Relaxed structures: Fm-3m Pt(111) on P63/mmc TiSe(10-10)

10 cells of Pt(111) on 3 of TiSe(10-10), with [2-31] along [1-21-3]; the film is strained by +3.6% and −0.4% in the plane and −1.9% along its normal. The learned potential PET-MAD placed the film on the substrate, for up to three pairs of terminations. DFT then relaxed up to 6 Å on each side of the interface, with the rest of the substrate held and the rest of the film rigid, and the same atoms of each slab alone.

The interface (Pt60Se24Ti24), relaxed in r2SCAN+rVV10:
108
Lattice="3.4147 6.7532 0 -6.8294 6.7532 0 0 0 38.4" pbc="T T F"
Se -0.001 1.687 7.207
Se -3.416 8.441 7.207
Se -0.001 8.441 7.207
Ti -1.709 3.178 8.486
Ti -5.125 6.948 8.488
Ti -1.71 6.948 8.488
Ti 1.705 6.948 8.488
Ti -5.123 9.931 8.486
Ti -1.709 9.931 8.486
Se -3.416 5.065 9.072
Se -0.001 5.065 9.072
Se -3.416 11.819 9.072
Se -5.126 8.443 10.398
Se -1.712 8.443 10.398
Se 1.703 8.443 10.398
Ti -3.418 3.418 11.193
Ti -0.003 3.418 11.193
Ti -3.418 6.711 11.19
Ti -0.003 6.711 11.19
Ti -3.418 10.171 11.193
Ti -3.418 13.464 11.19
Se -5.124 5.067 12.2
Se -1.709 5.067 12.2
Se 1.705 5.067 12.2
Se -0.011 1.695 13.321
Se -3.413 8.437 13.324
Se -0.006 8.444 13.331
Ti -1.719 3.447 14.082
Ti 1.717 3.437 14.068
Ti -5.138 6.697 14.065
Ti -1.705 6.685 14.085
Ti 1.69 6.692 14.075
Ti -1.708 10.197 14.075
Se 0.005 5.049 15.042
Se -3.43 5.081 15.036
Se -3.421 11.826 15.034
Se -1.746 3.277 16.826
Se -5.16 6.918 16.803
Se -1.685 6.852 16.829
Se 1.693 6.896 16.816
Se -5.084 9.974 16.807
Se -1.72 10.007 16.822
Ti -3.495 5.097 17.849
Ti -3.429 11.844 17.843
Ti 0.064 5.032 17.86
Ti -0.033 1.723 18.014
Ti -3.387 8.415 18.042
Ti -0.017 8.447 18.057
Pt -2.824 3.94 19.93
Pt 1.947 5.342 19.913
Pt -0.732 6.093 19.947
Pt -2.073 11.436 19.91
Pt -0.073 3.389 19.966
Pt -3.479 6.649 19.972
Pt -6.215 7.302 20.017
Pt 1.406 8.088 20.043
Pt -1.492 8.729 20.046
Pt -4.204 9.438 20.05
Pt 1.095 2.165 22.301
Pt -1.609 2.878 22.301
Pt 0.443 4.89 22.301
Pt -2.274 5.56 22.266
Pt -5.014 6.221 22.304
Pt 2.468 6.879 22.307
Pt -0.258 7.587 22.313
Pt -3.016 8.248 22.33
Pt -0.933 10.287 22.29
Pt -3.644 10.968 22.293
Pt -0.451 1.692 24.537
Pt 1.599 3.724 24.521
Pt -1.13 4.402 24.531
Pt -3.845 5.068 24.53
Pt 0.918 6.427 24.54
Pt -1.821 7.102 24.529
Pt -4.558 7.772 24.547
Pt 0.24 9.127 24.535
Pt -2.492 9.806 24.535
Pt -3.171 12.498 24.537
Pt 0.045 3.247 26.731
Pt -2.687 3.922 26.731
Pt 2.094 5.273 26.731
Pt -0.638 5.948 26.731
Pt -3.37 6.623 26.731
Pt -6.102 7.298 26.731
Pt 1.411 7.974 26.731
Pt -1.321 8.649 26.731
Pt -4.053 9.325 26.731
Pt -2.004 11.35 26.731
Pt -1.527 2.787 28.932
Pt 0.521 4.813 28.932
Pt -2.21 5.489 28.932
Pt -4.942 6.164 28.932
Pt 2.57 6.839 28.932
Pt -0.161 7.515 28.932
Pt -2.893 8.19 28.932
Pt -5.625 8.865 28.932
Pt -0.844 10.216 28.932
Pt -3.576 10.891 28.932
Pt -0.368 1.655 31.174
Pt 1.681 3.681 31.174
Pt -1.051 4.356 31.174
Pt -3.783 5.031 31.174
Pt 0.998 6.382 31.174
Pt -1.734 7.057 31.174
Pt -4.466 7.732 31.174
Pt 0.315 9.083 31.174
Pt -2.417 9.758 31.174
Pt -3.1 12.46 31.174

The strained slab of Fm-3m Pt(111) alone (Pt60), relaxed in r2SCAN+rVV10:
60
Lattice="3.4147 6.7532 0 -6.8294 6.7532 0 0 0 25.6" pbc="T T F"
Pt -0.074 3.312 7.296
Pt -2.806 3.988 7.296
Pt 1.974 5.338 7.296
Pt -0.758 6.013 7.296
Pt -3.49 6.688 7.296
Pt -6.223 7.363 7.296
Pt 1.29 8.039 7.296
Pt -1.441 8.714 7.297
Pt -4.173 9.39 7.297
Pt -2.124 11.416 7.296
Pt 1.094 2.174 9.527
Pt -1.637 2.85 9.527
Pt 0.412 4.876 9.527
Pt -2.32 5.552 9.527
Pt -5.052 6.227 9.528
Pt 2.46 6.902 9.528
Pt -0.272 7.578 9.528
Pt -3.003 8.253 9.528
Pt -0.954 10.279 9.527
Pt -3.686 10.954 9.528
Pt -0.463 1.708 11.716
Pt 1.586 3.733 11.716
Pt -1.146 4.409 11.716
Pt -3.877 5.085 11.716
Pt 0.903 6.435 11.716
Pt -1.829 7.11 11.716
Pt -4.56 7.786 11.716
Pt 0.22 9.136 11.716
Pt -2.511 9.812 11.716
Pt -3.194 12.513 11.716
Pt 0.026 3.265 13.901
Pt -2.706 3.941 13.901
Pt 2.075 5.291 13.901
Pt -0.657 5.967 13.901
Pt -3.388 6.642 13.901
Pt -6.12 7.317 13.901
Pt 1.392 7.993 13.901
Pt -1.34 8.668 13.901
Pt -4.071 9.343 13.901
Pt -2.023 11.369 13.901
Pt -1.546 2.806 16.102
Pt 0.503 4.832 16.102
Pt -2.229 5.507 16.102
Pt -4.961 6.183 16.102
Pt 2.552 6.858 16.102
Pt -0.18 7.533 16.102
Pt -2.912 8.209 16.102
Pt -5.644 8.884 16.102
Pt -0.863 10.235 16.102
Pt -3.595 10.91 16.102
Pt -0.387 1.673 18.344
Pt 1.662 3.699 18.344
Pt -1.07 4.375 18.344
Pt -3.802 5.05 18.344
Pt 0.979 6.401 18.344
Pt -1.753 7.076 18.344
Pt -4.484 7.751 18.344
Pt 0.296 9.102 18.344
Pt -2.436 9.777 18.344
Pt -3.119 12.478 18.344
